Relaxed structures: Sr2AlNbO6

In Sr2AlNbO6, one Nb atom in 4 was replaced by Ca, Mn or Cu. All runs used one cell of 40 atoms, in which the atoms and the lattice relaxed.

Ca substituting for Nb in Sr2AlNbO6 (Fm-3m), 1 in 4, spin-polarized, relaxed in r2SCAN (VASP):
40
Lattice="0 7.8811 0.0001 -0.0009 0.0001 7.8827 7.8834 0 -0.0009" pbc="T T T"
O 7.869 1.94 0.014
O 3.928 5.894 0.046
O 3.939 3.878 1.763
O 0.001 7.857 1.936
O 3.946 0.051 1.977
Sr 1.989 1.983 1.979
Sr 5.902 1.983 1.977
O 0.008 3.959 1.978
Sr 1.989 5.894 1.98
Sr 5.902 5.894 1.977
O 5.901 0.041 3.936
O 0.045 1.982 3.914
Al 0.002 3.938 3.935
Ca 3.944 3.938 3.934
O 6.115 3.89 3.928
O 1.773 3.986 3.94
O 3.992 6.11 3.874
O 1.987 7.836 3.933
Nb 0.002 7.879 3.935
Al 3.944 7.879 3.934
O 3.896 1.767 3.994
O 7.843 5.894 3.954
O 0.004 0.019 5.934
Sr 1.986 1.983 5.891
Sr 5.899 1.983 5.889
O 7.88 3.918 5.89
Sr 1.986 5.894 5.892
Sr 5.899 5.894 5.89
O 3.942 7.825 5.891
O 3.949 3.998 6.106
O 3.96 1.982 7.822
O 1.945 0.015 7.878
Nb 0.002 3.938 7.876
O 1.987 3.922 7.871
Al 3.944 3.938 7.876
O 5.9 3.954 7.881
O 0.019 5.937 7.855
Al 0.002 7.879 7.876
Nb 3.944 7.879 7.876
O 5.943 7.862 7.874

Ca substituting for Nb in Sr2AlNbO6 (Fm-3m), 1 in 4, spin-polarized, relaxed in PBEsol (Quantum ESPRESSO):
40
Lattice="0.0005 7.8402 0.0008 -0.0107 0.0008 7.857 7.8616 0.0005 -0.0107" pbc="T T T"
O 5.889 3.966 -0.002
O 7.816 1.927 0.052
O 3.887 5.866 0.148
O 3.919 3.736 1.762
O 7.858 7.769 1.92
O 3.932 0.156 1.963
Sr 1.993 1.983 1.979
Sr 5.888 1.99 1.958
O 0.01 3.985 1.968
Sr 1.993 5.851 1.986
Sr 5.895 5.851 1.956
O 4.079 6.071 3.739
O 5.883 0.134 3.918
O 0.135 1.971 3.857
O 6.084 3.762 3.901
Al -0.002 3.918 3.922
Ca 3.928 3.918 3.917
O 1.773 4.075 3.933
O 1.974 7.703 3.916
Nb -0.002 7.838 3.923
Al 3.929 7.839 3.917
O 7.722 5.866 3.977
O 3.778 1.766 4.095
Sr 5.864 1.986 5.848
O -0.001 0.068 5.914
Sr 1.962 1.986 5.877
O 7.847 3.852 5.865
Sr 1.969 5.847 5.876
Sr 5.864 5.854 5.854
O 3.925 7.681 5.871
O 3.938 4.101 6.072
O 3.97 1.971 7.686
O 1.93 0.049 7.85
O 1.968 3.871 7.835
Al 3.923 3.919 7.845
O 0.041 5.91 7.781
Nb 3.923 7.839 7.846
O 5.916 7.789 7.841
Nb -0.008 3.919 7.851
Al -0.007 7.839 7.851

Mn substituting for Nb in Sr2AlNbO6 (Fm-3m), 1 in 4, spin-polarized, relaxed in r2SCAN (VASP):
{"group": "Pm-3m", "cell": {"a": 7.747}, "sites": [["Al", "1a", 0, 0, 0], ["Al", "3c", 0, 0.5, 0.5], ["Mn", "1b", 0.5, 0.5, 0.5], ["Nb", "3d", 0, 0, 0.5], ["O", "6e", 0, 0, 0.2461], ["O", "6f", 0.2523, 0.5, 0.5], ["O", "12h", 0, 0.2561, 0.5], ["Sr", "8g", 0.2554, 0.2554, 0.2554]]}

Mn substituting for Nb in Sr2AlNbO6 (Fm-3m), 1 in 4, spin-polarized, relaxed in PBEsol (Quantum ESPRESSO):
{"group": "Pm-3m", "cell": {"a": 7.716}, "sites": [["Al", "1a", 0, 0, 0], ["Al", "3c", 0, 0.5, 0.5], ["Mn", "1b", 0.5, 0.5, 0.5], ["Nb", "3d", 0, 0, 0.5], ["O", "6e", 0, 0, 0.2463], ["O", "6f", 0.2555, 0.5, 0.5], ["O", "12h", 0, 0.2563, 0.5], ["Sr", "8g", 0.2552, 0.2552, 0.2552]]}

Cu substituting for Nb in Sr2AlNbO6 (Fm-3m), 1 in 4, relaxed in r2SCAN (VASP):
{"group": "Pm-3m", "cell": {"a": 7.746}, "sites": [["Al", "1a", 0, 0, 0], ["Al", "3c", 0, 0.5, 0.5], ["Cu", "1b", 0.5, 0.5, 0.5], ["Nb", "3d", 0, 0, 0.5], ["O", "6e", 0, 0, 0.2467], ["O", "6f", 0.2539, 0.5, 0.5], ["O", "12h", 0, 0.2569, 0.5], ["Sr", "8g", 0.2565, 0.2565, 0.2565]]}

Cu substituting for Nb in Sr2AlNbO6 (Fm-3m), 1 in 4, relaxed in PBEsol (Quantum ESPRESSO):
{"group": "Pm-3m", "cell": {"a": 7.724}, "sites": [["Al", "1a", 0, 0, 0], ["Al", "3c", 0, 0.5, 0.5], ["Cu", "1b", 0.5, 0.5, 0.5], ["Nb", "3d", 0, 0, 0.5], ["O", "6e", 0, 0, 0.2469], ["O", "6f", 0.2538, 0.5, 0.5], ["O", "12h", 0, 0.2566, 0.5], ["Sr", "8g", 0.2567, 0.2567, 0.2567]]}
